Relaxed structures from a DFT study of interstitial O in amorphous In-Ga oxide (In:Ga = 1:1)

They can include metastable forms and reference structures, such as a clean host or a free molecule. Learned potentials proposed many of the starting structures, and made any amorphous part.

A periodic cell (Ga36In36O109, charge -2), relaxed in HSE06:
181
Lattice="13.2056 0 0 0 13.2056 0 0 0 13.2056" pbc="T T T"
Ga 1.825 6.439 0.203
In 10.519 4.645 0.51
In 0.985 3.309 0.576
O 6.352 8.471 0.582
Ga 12.527 8.839 0.65
O 4.395 3.267 0.745
O 7.123 3.397 0.822
Ga 5.767 4.588 0.844
O 9.143 6.434 0.876
O 3.022 7.658 0.868
Ga 2.462 9.394 1.001
In 6.623 12.804 1.1
O 9.643 2.625 1.192
O 11.806 11.045 1.355
O 1.693 11.937 1.432
O 4.558 0.119 1.502
O 1.582 5.134 1.488
In 11.294 1.482 1.619
O 2.158 1.834 1.695
O 0.727 9.455 1.663
Ga 7.452 9.486 1.702
O 9.27 9.248 1.831
Ga 3.988 1.873 1.934
O 7.745 11.284 1.875
O 5.458 5.863 2.091
Ga 9.97 7.546 2.101
In 4.838 7.92 2.053
O 11.735 8.094 2.127
O 3.833 9.954 2.073
O 12.933 2.63 2.344
In 9.806 11.239 2.4
Ga 0.196 11.416 2.408
O 10.844 5.136 2.478
In 8.087 2.647 2.612
O 10.18 0.076 2.663
In 3.635 11.873 2.715
O 7.052 0.878 2.756
O 12.906 13.184 2.904
Ga 0.946 1.331 3.008
O 6.503 8.846 3.125
O 7.313 4.419 3.443
O 4.656 2.022 3.636
In 2.228 5.75 3.631
O 3.641 7.31 3.62
Ga 12.865 8.581 3.565
In 12.108 4.065 3.713
Ga 5.703 5.242 3.839
O 9.372 7.223 3.804
O 0.577 7.09 3.973
O 0.165 10.409 4
O 9.587 3.116 4.072
O 3.951 4.578 4.093
In 9.184 5.175 4.072
Ga 5.906 0.754 4.218
O 2.215 12.238 4.191
O 5.083 12.27 4.323
In 11.268 0.056 4.453
O 10.367 11.186 4.513
O 1.771 1.694 4.558
O 0.761 4.443 4.668
Ga 6.98 8.43 4.814
O 11.947 2.191 4.862
O 6.24 6.718 4.924
O 11.644 8.79 4.976
Ga 4.173 3.103 5.241
O 11.391 5.381 5.219
O 7.569 11.798 5.316
Ga 10.062 7.865 5.413
Ga 1.705 10.856 5.381
In 3.996 7.832 5.544
Ga 2.634 0.338 5.63
Ga 10.243 2.412 5.636
O 8.557 9.029 5.575
O 6.836 1.343 5.695
O 2.592 9.293 5.747
O 5.635 9.358 5.747
Ga 12.028 10.57 5.697
Ga 5.823 11.216 5.692
O 9.695 0.666 5.772
O 5.8 3.891 5.853
In 0.078 6.278 5.868
Ga 9.084 10.792 5.885
O 12.456 12.466 5.888
In 0.768 2.822 6.046
O 8.754 5.685 6.016
O 2.275 6.405 6.027
O 4.074 1.404 6.124
Ga 8.051 0.168 6.473
O 2.817 11.898 6.592
O 2.953 3.672 6.721
O 0.413 10.431 6.706
In 6.809 5.706 6.752
O 1.694 1.12 7.111
Ga 6.582 2.708 7.141
O 4.725 6.564 7.14
O 10.616 7.357 7.053
O 10.676 10.372 7.088
O 9.894 3.191 7.206
In 10.511 5.203 7.173
Ga 3.193 5.443 7.292
O 12.592 2.248 7.486
O 0.169 7.719 7.504
O 5.646 11.735 7.483
O 8.631 11.803 7.528
O 12.792 4.999 7.635
In 12.96 0.203 7.692
In 1.699 9.091 7.654
Ga 3.329 2.058 7.924
O 7.793 1.333 8.056
O 7.299 7.298 8.099
O 7.16 4.237 8.169
O 5.159 2.485 8.341
In 11.464 8.63 8.424
In 3.74 11.939 8.366
O 10.97 0.083 8.518
O 3.554 8.939 8.612
Ga 10.279 11.604 8.582
In 5.415 7.998 8.718
In 9.757 1.82 8.814
O 2.537 5.703 8.981
In 0.523 6.279 9.041
In 7.096 11.295 8.959
O 9.922 5.748 9.068
O 3.606 0.594 9.24
In 12.989 3.325 9.18
O 2.136 2.845 9.275
Ga 8.652 7.086 9.302
O 0.818 12.532 9.271
O 9.695 8.547 9.597
O 11.575 10.541 9.595
O 1.205 9.723 9.692
In 6.023 1.413 9.844
O 6.393 9.561 9.766
O 10.918 3.336 9.865
O 5.301 6.382 9.982
O 12.478 7.583 9.983
O 8.993 11.396 10.039
In 6.405 4.669 10.072
Ga 0.054 11.092 10.094
O 4.062 11.208 10.253
In 1.754 1.022 10.373
O 6.769 12.775 10.404
O 13.016 1.661 10.473
Ga 2.418 4.393 10.485
O 0.532 4.775 10.488
In 3.014 9.462 10.642
Ga 10.007 4.885 10.664
O 7.138 2.898 10.76
O 8.13 6.01 10.824
O 9.556 1.123 10.883
O 4.329 4.076 10.883
In 9.83 9.766 11.265
Ga 8.677 12.759 11.38
In 11.377 2.114 11.627
Ga 4.448 6.467 11.595
O 4.453 8.349 11.604
O 4.981 1.348 11.747
Ga 12.097 7.235 11.688
In 4.514 12.576 11.713
O 2.711 5.919 11.869
O 10.996 5.85 11.938
In 6.137 9.603 11.878
O 8.115 8.904 12.027
O 13.117 11.489 11.962
O 2.479 13.103 11.974
O 2.16 2.941 12.052
O 9.589 3.751 12.059
Ga 4.006 2.821 12.177
O 11.405 8.855 12.401
O 9.904 11.574 12.407
In 8.129 2.404 12.51
O 2.385 10.191 12.546
O 5.899 5.769 12.606
In 7.729 6.96 12.688
Ga 1.552 11.818 12.812
O 7.869 0.386 12.871
O 5.723 11.389 12.866
Ga 11.59 11.982 12.935
O 0.259 7.362 12.966
O 11.775 0.569 13.065
O 12.194 3.352 13.141
